Relaxed point defects in LiGeSbSe3 (P1)

Each is one defect in a periodic cell, named by the atoms that it adds and removes. Nearby atoms may have rearranged, and its site needn't be the most stable one. Unless it was free, the lattice is the bulk crystal's, which may come from another functional.

Sb in place of one Li atom (Ge8Li7Sb9Se24, charge +2), relaxed in r2SCAN+rVV10:
48
Lattice="-9.3207 0.4223 5.2168 -0.9325 2.8934 -10.2632 3.0446 -11.7671 0.0338" pbc="T T T"
Ge -0.116 -6.01 -8.534
Se -3.573 -1.019 -7.672
Se 0.74 -8.82 -7.559
Sb -3.592 -7.183 -6.877
Sb -2.311 -3.249 -6.898
Sb -1.017 0.641 -6.867
Se -0.11 -2.108 -5.857
Se -1.399 -6.072 -5.832
Se -7.095 -2.193 -5.807
Se -5.748 1.72 -5.849
Li -5.885 -4.474 -5.085
Li -4.57 -0.557 -5.139
Li -0.295 -8.353 -4.974
Se -3.658 -3.331 -4.184
Se -2.383 0.611 -4.22
Se -4.945 -7.307 -4.101
Se -9.348 0.5 -4.123
Ge -2.445 -5.508 -3.461
Ge -1.219 -1.599 -3.523
Ge -6.77 2.191 -3.459
Ge -8.099 -1.71 -3.431
Se -5.915 -0.533 -2.551
Se -1.625 -8.386 -2.508
Se -7.207 -4.453 -2.506
Se -0.309 -4.397 -2.497
Sb 0.96 -6.606 -1.773
Sb -4.723 -2.81 -1.774
Sb -3.462 1.137 -1.813
Sb -6.019 -6.696 -1.61
Se -5.079 -9.543 -0.656
Se 1.846 -9.467 -0.716
Se -3.791 -5.581 -0.699
Se -2.5 -1.669 -0.715
Li -6.9 -0.074 -0.061
Sb -0.038 -0.067 0.003
Li -2.596 -7.878 0.056
Li -8.248 -3.988 0.069
Li -1.34 -3.948 0.055
Se -0.342 -6.71 0.933
Se -1.686 -10.659 0.959
Se -7.354 -6.775 1.005
Se -6.043 -2.822 0.977
Ge -6.099 -8.973 1.692
Ge -4.812 -5.044 1.668
Ge -3.561 -1.111 1.665
Se -3.925 -7.834 2.625
Se -8.29 -0.026 2.628
Sb -6.995 -2.324 3.429

Sb in place of one Ge atom (Ge7Li8Sb9Se24, charge +3), relaxed in r2SCAN+rVV10:
48
Lattice="-9.3207 0.4223 5.2168 -0.9325 2.8934 -10.2632 3.0446 -11.7671 0.0338" pbc="T T T"
Ge -0.093 -6.037 -8.608
Se 0.754 -8.841 -7.667
Se -3.551 -1.034 -7.65
Sb -3.664 -7.201 -6.885
Sb -2.308 -3.261 -6.891
Sb -1.05 0.702 -6.907
Se -1.392 -6.11 -5.866
Se -0.097 -2.172 -5.918
Se -7.055 -2.246 -5.823
Se -5.792 1.732 -5.818
Li -0.228 -8.397 -5.107
Li -5.942 -4.531 -5.061
Li -4.581 -0.518 -5.104
Se -4.979 -7.298 -4.189
Se -2.362 0.607 -4.215
Se -3.725 -3.319 -4.131
Se -9.335 0.564 -4.111
Ge -3.789 -9.46 -3.454
Ge -1.134 -1.508 -3.534
Sb -2.475 -5.604 -3.407
Ge -8.108 -1.586 -3.42
Se -1.602 -8.383 -2.53
Se -7.254 -4.509 -2.452
Se -0.24 -4.434 -2.491
Se -5.917 -0.537 -2.514
Sb -0.325 -10.601 -1.729
Sb -5.999 -6.712 -1.673
Sb 1.031 -6.695 -1.732
Sb -4.736 -2.779 -1.686
Se 1.87 -9.465 -0.682
Se -3.803 -5.613 -0.652
Se -2.5 -1.661 -0.746
Se -5.103 -9.537 -0.62
Li -6.953 -0.058 0.041
Li -0.018 -0.018 -0.01
Li -2.629 -7.903 0.059
Li -8.249 -4.016 0.086
Li -1.306 -3.935 0.067
Se -1.689 -10.674 0.922
Se -0.377 -6.739 0.949
Se -7.326 -6.816 0.991
Se -6.047 -2.829 1.042
Ge -3.532 -1.031 1.608
Ge -6.128 -8.987 1.697
Ge -4.821 -4.999 1.751
Se -3.969 -7.885 2.626
Se -8.297 -0.025 2.655
Sb -7.057 -2.255 3.448

Ge in place of one Se atom (Ge9Li8Sb8Se23, charge -2), relaxed in r2SCAN+rVV10:
48
Lattice="-9.3207 0.4223 5.2168 -0.9325 2.8934 -10.2632 3.0446 -11.7671 0.0338" pbc="T T T"
Ge -0.069 -6.012 -8.579
Se 0.692 -8.858 -7.643
Se -3.621 -1.016 -7.586
Sb -1.077 0.691 -6.936
Sb -3.692 -7.187 -6.77
Sb -2.364 -3.293 -6.849
Se -0.146 -2.157 -5.862
Se -1.477 -6.09 -5.798
Se -7.09 -2.218 -5.844
Se -5.79 1.732 -5.848
Li -0.267 -8.367 -5.096
Li 1.042 -4.435 -5.143
Li -7.154 -8.446 -5.011
Li -5.908 -4.562 -5.014
Li -4.615 -0.549 -5.006
Se -5.008 -7.177 -4.216
Se -3.674 -3.334 -4.188
Se -2.372 0.608 -4.194
Se -9.369 0.611 -4.142
Ge -1.172 -1.591 -3.504
Ge -2.554 -5.513 -3.358
Ge -8.026 -1.594 -3.43
Ge -6.808 2.101 -3.418
Se -5.977 -0.387 -2.609
Se -1.601 -8.422 -2.502
Se -7.278 -4.379 -2.47
Se -0.284 -4.415 -2.543
Sb 0.946 -6.676 -1.733
Sb -5.894 -6.589 -1.683
Sb -3.438 1.115 -1.721
Sb -4.469 -3.136 -1.567
Ge -3.632 -5.547 -0.754
Se -5.115 -9.516 -0.664
Se 1.849 -9.495 -0.699
Se -2.401 -1.684 -0.664
Li -6.904 -0.045 -0.056
Li -1.25 -3.975 0.019
Li -2.508 -8.016 0.093
Se -0.377 -6.744 0.943
Se -1.708 -10.687 0.956
Se -7.373 -6.781 0.974
Se -6.114 -2.799 0.972
Ge -4.796 -4.995 1.561
Ge -6.155 -8.965 1.692
Ge -3.529 -1.114 1.668
Se -3.971 -7.831 2.613
Se -8.319 -0.032 2.615
Sb -7.075 -2.283 3.395

Ge in place of one Li atom (Ge9Li7Sb8Se24, charge +1), loosely relaxed in r2SCAN+rVV10:
48
Lattice="-9.3207 0.4223 5.2168 -0.9325 2.8934 -10.2632 3.0446 -11.7671 0.0338" pbc="T T T"
Ge -0.094 -6.038 -8.563
Se -3.566 -1.016 -7.673
Se 0.738 -8.822 -7.569
Sb -3.606 -7.189 -6.873
Sb -2.308 -3.253 -6.889
Sb -1.025 0.675 -6.903
Se -1.41 -6.074 -5.829
Se -7.084 -2.198 -5.797
Se -0.105 -2.128 -5.849
Se -5.766 1.721 -5.844
Li -5.891 -4.481 -5.072
Li -4.573 -0.556 -5.13
Li -0.277 -8.354 -5.007
Se -3.668 -3.327 -4.177
Se -2.374 0.603 -4.212
Se -5.005 -7.325 -4.141
Se -9.337 0.513 -4.133
Ge -2.46 -5.517 -3.46
Ge -1.192 -1.593 -3.502
Ge -6.792 2.219 -3.465
Ge -8.11 -1.67 -3.425
Se -1.615 -8.381 -2.518
Se -7.224 -4.48 -2.507
Se -0.308 -4.42 -2.502
Se -5.914 -0.511 -2.535
Sb -0.381 -10.622 -1.759
Sb 0.975 -6.625 -1.758
Sb -6.023 -6.715 -1.663
Sb -4.688 -2.772 -1.747
Se -5.082 -9.55 -0.651
Se 1.889 -9.515 -0.702
Se -3.797 -5.589 -0.7
Se -2.481 -1.653 -0.72
Li -2.597 -7.875 0.047
Li -1.319 -3.943 0.043
Li -6.924 -0.076 -0.031
Ge -0.016 -0.022 -0.012
Li -8.251 -4 0.064
Se -0.354 -6.721 0.935
Se -1.704 -10.674 0.964
Se -7.345 -6.778 1.009
Se -6.059 -2.829 0.975
Ge -6.1 -8.981 1.694
Ge -4.82 -5.035 1.667
Ge -3.53 -1.102 1.657
Se -3.932 -7.839 2.63
Se -8.309 -0.012 2.671
Sb -7.031 -2.302 3.432

Sb in place of one Ge atom (Ge15Li16Sb17Se48, charge +1), relaxed in r2SCAN+rVV10:
96
Lattice="6.5872 -6.7697 10.2291 6.2761 11.3448 -5.2506 -5.4056 12.2586 5.1149" pbc="T T T"
Se 4.938 11.372 -2.659
Se 3.628 7.425 -2.621
Sb 6.172 9.117 -1.889
Se 1.424 10.176 -0.793
Se 2.739 14.105 -0.831
Li 1.261 3.915 -0.056
Li 2.595 7.909 -0.088
Li 3.91 11.812 -0.109
Li 5.209 15.763 -0.143
Se 3.482 5.135 0.844
Se 4.828 9.074 0.811
Se 6.125 13.02 0.776
Se 0.481 16.905 0.811
Se 1.791 20.86 0.774
Se 2.197 1.196 0.868
Ge 6.053 6.847 1.533
Ge 7.353 10.788 1.497
Ge 1.709 14.669 1.516
Ge 2.999 18.613 1.497
Sb 4.725 2.82 1.602
Ge -0.92 6.772 1.601
Ge 0.39 10.715 1.564
Se 6.959 4.045 2.523
Se 1.268 7.924 2.526
Se 8.231 7.992 2.457
Se 2.576 11.861 2.492
Se 3.879 15.814 2.452
Se -0.05 3.972 2.565
Sb 9.485 5.758 3.226
Sb -1.891 13.455 3.246
Sb 5.106 13.555 3.222
Sb -0.543 17.446 3.245
Sb 1.16 1.712 3.336
Sb 2.469 5.678 3.329
Sb -3.146 9.54 3.321
Sb 3.811 9.609 3.252
Se 4.714 6.765 4.325
Se 6.03 10.725 4.284
Se 0.405 14.557 4.271
Se 1.676 18.542 4.289
Se 2.111 -1.113 4.39
Se 3.398 2.82 4.381
Se -2.235 6.719 4.39
Se -0.932 10.653 4.362
Li 7.204 8.436 5.005
Li 1.579 12.273 5.042
Li 8.509 12.381 4.967
Li 2.862 16.25 4.99
Li 4.156 20.205 4.971
Li 4.593 0.53 5.09
Li 5.889 4.489 5.078
Li 0.24 8.366 5.077
Se 8.12 5.693 5.923
Se 9.427 9.64 5.894
Se 3.782 13.521 5.923
Se 5.074 17.462 5.889
Se 5.504 -2.185 5.991
Se 6.815 1.752 5.96
Se 1.15 5.622 6.006
Se 2.465 9.562 5.96
Ge 9.335 3.454 6.649
Ge 10.636 7.404 6.623
Ge 4.998 11.272 6.637
Ge 6.29 15.226 6.606
Ge 8.025 -0.489 6.687
Ge 3.695 7.33 6.68
Ge -1.971 11.186 6.714
Ge 2.367 3.407 6.754
Se 4.556 4.543 7.648
Se 5.87 8.49 7.601
Se 0.218 12.33 7.645
Se 7.174 12.428 7.566
Se 3.261 0.594 7.671
Se -1.097 8.424 7.679
Sb 8.408 10.185 8.333
Sb 4.49 -1.654 8.439
Sb 5.795 2.289 8.411
Sb 0.126 6.169 8.447
Sb 7.104 6.236 8.364
Sb 1.47 10.058 8.415
Sb 2.786 13.995 8.395
Se 3.666 11.211 9.439
Se 4.973 15.149 9.41
Se 5.407 -4.514 9.512
Se 6.71 -0.546 9.47
Se 1.056 3.333 9.497
Se 2.346 7.295 9.465
Li 6.167 12.867 10.12
Li 7.435 16.791 10.076
Li 3.529 4.976 10.181
Li 4.859 8.917 10.153
Se 4.455 2.236 11.104
Se 5.748 6.174 11.059
Ge 1.311 7.836 11.835
Se 3.501 8.967 12.748
Se 2.206 5.032 12.789

Ge in place of one Sb atom (Ge17Li16Sb15Se48, charge -1), relaxed in r2SCAN+rVV10:
96
Lattice="6.5872 -6.7697 10.2291 6.2761 11.3448 -5.2506 -5.4056 12.2586 5.1149" pbc="T T T"
Se 4.961 11.411 -2.674
Se 3.633 7.443 -2.625
Sb 6.192 9.171 -1.901
Se 1.435 10.178 -0.791
Se 2.736 14.121 -0.828
Li 2.607 7.884 -0.077
Li 3.944 11.844 -0.132
Li 0.035 0.029 0.023
Li 1.291 3.931 0.003
Se 6.172 13.054 0.721
Se 3.523 5.151 0.84
Se 4.833 9.089 0.801
Se 0.475 16.912 0.805
Se 1.795 20.867 0.773
Se 2.231 1.243 0.939
Ge 6.055 6.845 1.528
Ge 7.36 10.821 1.459
Ge 1.7 14.666 1.525
Ge 3.013 18.619 1.496
Ge 4.726 2.905 1.569
Ge -0.9 6.76 1.608
Ge 0.384 10.736 1.567
Se 3.896 15.818 2.443
Se 6.938 4.059 2.486
Se 1.273 7.932 2.521
Se 8.232 7.995 2.458
Se 2.589 11.88 2.481
Se 0.007 3.979 2.552
Sb 9.464 5.744 3.232
Sb 3.813 9.619 3.248
Sb 5.14 13.561 3.168
Ge 1.238 1.813 3.307
Sb 2.497 5.66 3.292
Sb -3.137 9.568 3.309
Sb -1.867 13.492 3.326
Sb -0.542 17.445 3.253
Se 3.391 2.881 4.307
Se 4.725 6.791 4.323
Se 6.031 10.726 4.292
Se 0.369 14.607 4.328
Se 1.682 18.543 4.289
Se 2.124 -1.09 4.381
Se -2.232 6.716 4.387
Se -0.935 10.675 4.365
Li 4.569 0.6 5.047
Li 5.886 4.481 5.028
Li 7.216 8.432 5.009
Li 1.562 12.327 5.029
Li 2.866 16.26 4.994
Li 4.15 20.227 4.959
Li -1.029 4.415 5.062
Li 0.249 8.38 5.062
Se 8.117 5.701 5.917
Se 2.466 9.591 5.948
Se 9.434 9.666 5.883
Se 3.782 13.538 5.914
Se 5.08 17.474 5.885
Se 5.51 -2.192 5.985
Se 6.804 1.737 5.953
Se 1.164 5.657 5.976
Ge 2.392 3.402 6.641
Ge 10.716 7.434 6.629
Ge 4.994 11.295 6.638
Ge 6.3 15.23 6.594
Ge 8.038 -0.479 6.684
Ge 9.381 3.486 6.659
Ge 3.692 7.344 6.67
Ge -1.993 11.28 6.729
Se 4.572 4.554 7.635
Se 5.868 8.493 7.613
Se 0.227 12.382 7.636
Se 7.177 12.443 7.571
Se 3.267 0.613 7.657
Se -1.083 8.416 7.671
Sb 8.411 10.184 8.327
Sb 4.495 -1.646 8.431
Sb 5.803 2.298 8.394
Sb 0.144 6.162 8.439
Sb 7.096 6.232 8.365
Sb 1.448 10.12 8.4
Sb 2.767 14.067 8.371
Se 3.667 11.214 9.444
Se 4.994 15.174 9.405
Se 5.423 -4.478 9.503
Se 6.716 -0.549 9.474
Se 1.067 3.327 9.496
Se 2.366 7.277 9.474
Li 6.158 12.885 10.12
Li 2.25 1.046 10.214
Li 3.554 4.986 10.184
Li 4.843 8.923 10.162
Se 4.461 2.27 11.096
Se 5.765 6.211 11.08
Ge 1.327 7.833 11.832
Se 2.207 5.046 12.787
Se 3.501 8.984 12.77
